Relaxed structures: P63/mmc Ta2AlC(0001) on P-6m2 NbN(10-11)

8 cells of Ta2AlC(0001) on 6 of NbN(10-11), with [1-540] along [11-2-3]; the film is strained by +3.7% and +0.5% in the plane and −1.5% along its normal. The learned potential PET-MAD placed the film on the substrate, for up to three pairs of terminations. DFT then relaxed up to 6 Å on each side of the interface, with the rest of the substrate held and the rest of the film rigid, and the same atoms of each slab alone.

The interface (16 Al, 16 C, 42 N, 42 Nb and 32 Ta atoms), relaxed in r2SCAN+rVV10:
148
Lattice="-2.9481 7.6866 0 -7.3701 -3.8433 0 0 0 40.32" pbc="T T F"
N -7.37 -0.96 7.384
N -4.422 -0.96 7.384
N -8.844 2.883 7.384
N -5.896 2.883 7.384
N -2.948 2.883 7.384
N -4.422 6.727 7.384
Nb -5.889 -2.438 7.63
Nb -7.363 1.405 7.63
Nb -4.415 1.405 7.63
Nb -1.467 1.405 7.63
Nb -5.889 5.249 7.63
Nb -2.941 5.249 7.63
N -7.369 -2.997 9.209
N -8.843 0.846 9.209
N -5.895 0.846 9.209
N -2.947 0.846 9.209
N -7.369 4.689 9.209
N -4.421 4.689 9.209
Nb -7.368 -0.805 9.506
Nb -4.42 -0.805 9.506
Nb -8.842 3.038 9.506
Nb -5.894 3.038 9.506
Nb -2.946 3.038 9.506
Nb -4.42 6.881 9.506
N -5.896 -1.306 11.121
N -2.948 -1.306 11.121
N -7.37 2.537 11.121
N -4.422 2.537 11.121
N -1.474 2.537 11.121
N -2.948 6.381 11.121
Nb -7.369 -2.94 11.434
Nb -8.843 0.904 11.434
Nb -5.895 0.904 11.434
Nb -2.947 0.904 11.434
Nb -7.369 4.747 11.434
Nb -4.421 4.747 11.434
N -7.37 0.394 13.024
N -4.422 0.394 13.024
N -1.474 0.394 13.024
N -8.844 4.238 13.024
N -5.896 4.238 13.024
N -2.948 4.238 13.024
Nb -5.896 -1.245 13.342
Nb -2.948 -1.245 13.342
Nb -7.37 2.599 13.342
Nb -4.422 2.599 13.342
Nb -1.474 2.599 13.342
Nb -2.948 6.442 13.342
N -7.373 -1.742 14.932
N -4.423 -1.743 14.921
N -8.846 2.09 14.935
N -5.896 2.092 14.941
N -2.947 2.096 14.944
N -4.421 5.939 14.927
Nb -8.847 4.292 15.243
Nb -5.895 4.286 15.242
Nb -7.372 0.464 15.255
Nb -4.422 0.47 15.257
Nb -1.476 0.463 15.254
Nb -2.948 4.293 15.25
N -5.901 -0.022 16.827
N -2.941 -0.018 16.835
N -7.37 3.789 16.815
N -4.421 3.793 16.823
N -1.478 3.814 16.831
N -2.947 7.647 16.825
Nb -4.444 -1.696 17.131
Nb -4.431 5.995 17.146
Nb -7.377 -1.686 17.174
Nb -8.838 2.164 17.184
Nb -5.886 2.167 17.212
Nb -2.943 2.163 17.22
N -5.895 -2.152 18.588
N -5.936 5.493 18.553
N -2.982 5.509 18.676
N -1.421 1.738 18.808
N -7.362 1.705 18.866
N -4.377 1.731 18.895
Nb -2.972 -0.052 19.091
Nb -5.843 0.015 19.054
Nb -0.061 -0.011 19.111
Nb -8.836 0.067 19.059
Nb -7.462 3.902 19.104
Nb -4.483 3.93 19.082
Ta -7.235 1.368 21.285
Ta -4.086 1.833 21.257
Ta -0.893 2.256 21.328
Ta -2.939 4.731 21.426
Ta -5.094 -1.085 21.508
Ta -6.047 4.285 21.535
Ta -1.955 -0.577 21.616
Ta -9.156 3.788 21.623
C -6.867 -0.408 22.604
C -5.749 2.451 22.589
C -2.618 2.932 22.572
C -3.736 0.097 22.681
C -8.852 1.973 22.676
C -0.585 0.57 22.762
C -7.747 4.87 22.802
C -4.599 5.337 22.761
Ta -8.557 0.198 23.849
Ta -6.554 -2.141 23.943
Ta -5.447 0.712 23.866
Ta -2.321 1.219 23.903
Ta -7.421 3.073 23.926
Ta -4.299 3.549 23.875
Ta -3.402 -1.685 23.967
Ta -3.201 6.453 23.964
Al -8.235 -1.553 26.108
Al -5.102 -1.073 26.108
Al -1.97 -0.592 26.108
Al -7.129 1.329 26.108
Al -3.997 1.81 26.108
Al -9.156 3.731 26.108
Al -6.024 4.212 26.108
Al -2.891 4.692 26.108
Ta -6.524 -2.186 28.308
Ta -3.392 -1.706 28.308
Ta -8.551 0.216 28.308
Ta -5.419 0.697 28.308
Ta -2.287 1.177 28.308
Ta -7.446 3.099 28.308
Ta -4.313 3.579 28.308
Ta -3.208 6.462 28.308
C -6.836 -0.42 29.544
C -3.704 0.06 29.544
C -0.571 0.54 29.544
C -8.863 1.982 29.544
C -5.73 2.462 29.544
C -2.598 2.942 29.544
C -7.757 4.864 29.544
C -4.625 5.345 29.544
Ta -8.251 -1.537 30.768
Ta -5.119 -1.057 30.768
Ta -1.986 -0.577 30.768
Ta -7.146 1.345 30.768
Ta -4.013 1.826 30.768
Ta -9.172 3.747 30.768
Ta -6.04 4.228 30.768
Ta -2.908 4.708 30.768
Al -6.541 -2.168 32.962
Al -3.409 -1.687 32.962
Al -8.568 0.234 32.962
Al -5.436 0.715 32.962
Al -2.304 1.195 32.962
Al -7.463 3.117 32.962
Al -4.33 3.597 32.962
Al -3.225 6.48 32.962

The strained slab of P63/mmc Ta2AlC(0001) alone (16 Al, 16 C and 32 Ta atoms), relaxed in r2SCAN+rVV10:
64
Lattice="-2.9481 7.6866 0 -7.3701 -3.8433 0 0 0 25.6" pbc="T T F"
Ta -5.182 -1.047 7.103
Ta -2.05 -0.567 7.103
Ta -7.209 1.355 7.103
Ta -4.077 1.835 7.103
Ta -0.944 2.316 7.103
Ta -9.236 3.757 7.103
Ta -6.103 4.237 7.103
Ta -2.971 4.718 7.103
C -6.882 -0.42 8.253
C -3.75 0.06 8.253
C -0.618 0.541 8.253
C -8.909 1.982 8.253
C -5.777 2.462 8.253
C -2.644 2.943 8.253
C -7.804 4.864 8.253
C -4.671 5.345 8.253
Ta -6.558 -2.193 9.494
Ta -3.426 -1.713 9.494
Ta -8.585 0.209 9.494
Ta -5.453 0.689 9.494
Ta -2.32 1.17 9.494
Ta -7.479 3.092 9.494
Ta -4.347 3.572 9.494
Ta -3.242 6.455 9.494
Al -5.143 -1.079 11.701
Al -2.011 -0.599 11.701
Al -7.17 1.323 11.701
Al -4.038 1.803 11.701
Al -0.905 2.284 11.701
Al -9.197 3.725 11.701
Al -6.065 4.205 11.701
Al -2.932 4.686 11.701
Ta -6.565 -2.192 13.901
Ta -3.433 -1.712 13.901
Ta -8.592 0.21 13.901
Ta -5.46 0.69 13.901
Ta -2.328 1.17 13.901
Ta -7.487 3.092 13.901
Ta -4.354 3.573 13.901
Ta -3.249 6.455 13.901
C -6.877 -0.427 15.137
C -3.744 0.053 15.137
C -0.612 0.534 15.137
C -8.904 1.975 15.137
C -5.771 2.455 15.137
C -2.639 2.936 15.137
C -7.798 4.858 15.137
C -4.666 5.338 15.137
Ta -5.16 -1.063 16.361
Ta -2.027 -0.583 16.361
Ta -7.186 1.339 16.361
Ta -4.054 1.819 16.361
Ta -0.922 2.299 16.361
Ta -9.213 3.741 16.361
Ta -6.081 4.221 16.361
Ta -2.949 4.702 16.361
Al -6.582 -2.174 18.555
Al -3.45 -1.694 18.555
Al -8.609 0.228 18.555
Al -5.477 0.708 18.555
Al -2.345 1.189 18.555
Al -7.504 3.11 18.555
Al -4.371 3.591 18.555
Al -3.266 6.473 18.555

The interface (16 Al, 16 C, 42 N, 42 Nb and 32 Ta atoms), relaxed in r2SCAN+rVV10:
148
Lattice="-2.9481 7.6866 0 -7.3701 -3.8433 0 0 0 40.32" pbc="T T F"
N -7.37 -0.96 7.414
N -4.422 -0.96 7.414
N -8.844 2.883 7.414
N -5.896 2.883 7.414
N -2.948 2.883 7.414
N -4.422 6.727 7.414
Nb -5.889 -2.438 7.66
Nb -7.363 1.405 7.66
Nb -4.415 1.405 7.66
Nb -1.467 1.405 7.66
Nb -5.889 5.249 7.66
Nb -2.941 5.249 7.66
N -7.369 -2.997 9.239
N -8.843 0.846 9.239
N -5.895 0.846 9.239
N -2.947 0.846 9.239
N -7.369 4.689 9.239
N -4.421 4.689 9.239
Nb -7.368 -0.805 9.536
Nb -4.42 -0.805 9.536
Nb -8.842 3.038 9.536
Nb -5.894 3.038 9.536
Nb -2.946 3.038 9.536
Nb -4.42 6.881 9.536
N -5.896 -1.306 11.151
N -2.948 -1.306 11.151
N -7.37 2.537 11.151
N -4.422 2.537 11.151
N -1.474 2.537 11.151
N -2.948 6.381 11.151
Nb -7.369 -2.94 11.464
Nb -8.843 0.904 11.464
Nb -5.895 0.904 11.464
Nb -2.947 0.904 11.464
Nb -7.369 4.747 11.464
Nb -4.421 4.747 11.464
N -7.37 0.394 13.054
N -4.422 0.394 13.054
N -1.474 0.394 13.054
N -8.844 4.238 13.054
N -5.896 4.238 13.054
N -2.948 4.238 13.054
Nb -5.896 -1.245 13.372
Nb -2.948 -1.245 13.372
Nb -7.37 2.599 13.372
Nb -4.422 2.599 13.372
Nb -1.474 2.599 13.372
Nb -2.948 6.442 13.372
N -7.371 -1.75 14.959
N -4.422 -1.748 14.961
N -8.847 2.098 14.971
N -5.899 2.097 14.959
N -2.949 2.094 14.957
N -4.423 5.941 14.972
Nb -7.376 0.459 15.275
Nb -4.425 0.455 15.271
Nb -1.474 0.452 15.278
Nb -8.846 4.298 15.28
Nb -5.896 4.303 15.279
Nb -2.952 4.304 15.28
N -5.906 -0.032 16.869
N -2.946 -0.035 16.88
N -7.373 3.813 16.878
N -4.428 3.807 16.865
N -1.485 3.811 16.871
N -2.943 7.656 16.888
Nb -7.369 -1.675 17.184
Nb -4.422 -1.671 17.197
Nb -8.851 2.155 17.227
Nb -5.908 2.151 17.186
Nb -2.952 2.154 17.175
Nb -4.418 6.003 17.232
N -4.442 1.662 18.635
N -1.478 1.678 18.646
N -5.887 -2.12 18.667
N -7.388 1.692 18.692
N -2.947 5.547 18.734
N -5.898 5.565 18.68
Nb -7.333 -3.733 19.115
Nb -5.933 0.044 19.12
Nb -2.96 0.084 19.106
Nb -4.452 3.787 19.109
Nb -1.528 3.808 19.125
Nb -7.326 3.89 19.095
Al -7.477 -0.932 21.418
Al -4.427 -0.569 21.448
Al -6.412 2.12 21.421
Al -3.263 2.537 21.417
Al -2.494 5.307 21.383
Al -1.359 -0.127 21.504
Al -8.645 4.084 21.521
Al -5.393 4.728 21.526
Ta -6.109 0.134 23.641
Ta -2.993 0.611 23.649
Ta -7.243 -2.76 23.666
Ta -8.14 2.492 23.695
Ta -4.989 2.994 23.718
Ta -1.862 3.498 23.668
Ta -7.06 5.38 23.659
Ta -3.912 5.867 23.701
C -5.809 -1.647 24.871
C -2.685 -1.17 24.875
C -7.813 0.744 24.907
C -4.69 1.223 24.9
C -1.572 1.717 24.879
C -9.857 3.153 24.89
C -6.723 3.625 24.897
C -3.579 4.109 24.916
Ta -7.503 -1.018 26.11
Ta -4.38 -0.543 26.103
Ta -1.25 -0.051 26.114
Ta -6.4 1.857 26.128
Ta -3.26 2.34 26.124
Ta -8.434 4.267 26.116
Ta -5.307 4.751 26.127
Ta -2.164 5.226 26.13
Al -7.191 -2.794 28.325
Al -6.086 0.088 28.325
Al -2.953 0.569 28.325
Al -8.112 2.49 28.325
Al -4.98 2.971 28.325
Al -1.848 3.451 28.325
Al -7.007 5.373 28.325
Al -3.875 5.853 28.325
Ta -7.505 -1.024 30.521
Ta -4.373 -0.543 30.521
Ta -1.24 -0.063 30.521
Ta -6.399 1.859 30.521
Ta -3.267 2.339 30.521
Ta -8.426 4.261 30.521
Ta -5.294 4.741 30.521
Ta -2.162 5.222 30.521
C -5.79 -1.659 31.728
C -2.658 -1.178 31.728
C -7.817 0.743 31.728
C -4.685 1.224 31.728
C -1.553 1.704 31.728
C -9.844 3.146 31.728
C -6.712 3.626 31.728
C -3.579 4.106 31.728
Ta -7.203 -2.78 32.979
Ta -6.098 0.102 32.979
Ta -2.965 0.583 32.979
Ta -8.124 2.505 32.979
Ta -4.992 2.985 32.979
Ta -1.86 3.465 32.979
Ta -7.019 5.387 32.979
Ta -3.887 5.867 32.979

The strained slab of P63/mmc Ta2AlC(0001) alone (16 Al, 16 C and 32 Ta atoms), relaxed in r2SCAN+rVV10:
64
Lattice="-2.9481 7.6866 0 -7.3701 -3.8433 0 0 0 25.6" pbc="T T F"
Al -7.589 -0.989 7.067
Al -4.457 -0.509 7.067
Al -1.325 -0.029 7.067
Al -6.484 1.894 7.067
Al -3.351 2.375 7.067
Al -8.511 4.296 7.067
Al -5.378 4.776 7.066
Al -2.246 5.257 7.066
Ta -7.281 -2.755 9.255
Ta -6.176 0.127 9.255
Ta -3.043 0.608 9.255
Ta -8.203 2.529 9.255
Ta -5.07 3.01 9.255
Ta -1.938 3.49 9.255
Ta -7.097 5.412 9.255
Ta -3.965 5.892 9.255
C -5.852 -1.645 10.483
C -2.72 -1.164 10.483
C -7.879 0.758 10.483
C -4.746 1.238 10.483
C -1.614 1.718 10.483
C -9.906 3.16 10.483
C -6.773 3.64 10.483
C -3.641 4.12 10.483
Ta -7.56 -1.01 11.722
Ta -4.428 -0.53 11.722
Ta -1.295 -0.049 11.722
Ta -6.454 1.872 11.722
Ta -3.322 2.353 11.722
Ta -8.481 4.274 11.722
Ta -5.349 4.755 11.722
Ta -2.217 5.235 11.722
Al -7.249 -2.782 13.903
Al -6.144 0.101 13.903
Al -3.011 0.581 13.903
Al -8.171 2.503 13.903
Al -5.038 2.983 13.903
Al -1.906 3.464 13.903
Al -7.065 5.385 13.903
Al -3.933 5.866 13.903
Ta -7.563 -1.011 16.099
Ta -4.431 -0.531 16.099
Ta -1.298 -0.05 16.099
Ta -6.457 1.871 16.099
Ta -3.325 2.352 16.099
Ta -8.484 4.273 16.099
Ta -5.352 4.754 16.099
Ta -2.22 5.234 16.099
C -5.848 -1.646 17.305
C -2.716 -1.166 17.305
C -7.875 0.756 17.305
C -4.743 1.236 17.305
C -1.611 1.717 17.305
C -9.902 3.158 17.305
C -6.77 3.639 17.305
C -3.637 4.119 17.305
Ta -7.261 -2.768 18.557
Ta -6.156 0.115 18.557
Ta -3.023 0.595 18.557
Ta -8.183 2.517 18.557
Ta -5.05 2.997 18.557
Ta -1.918 3.478 18.557
Ta -7.077 5.4 18.557
Ta -3.945 5.88 18.557
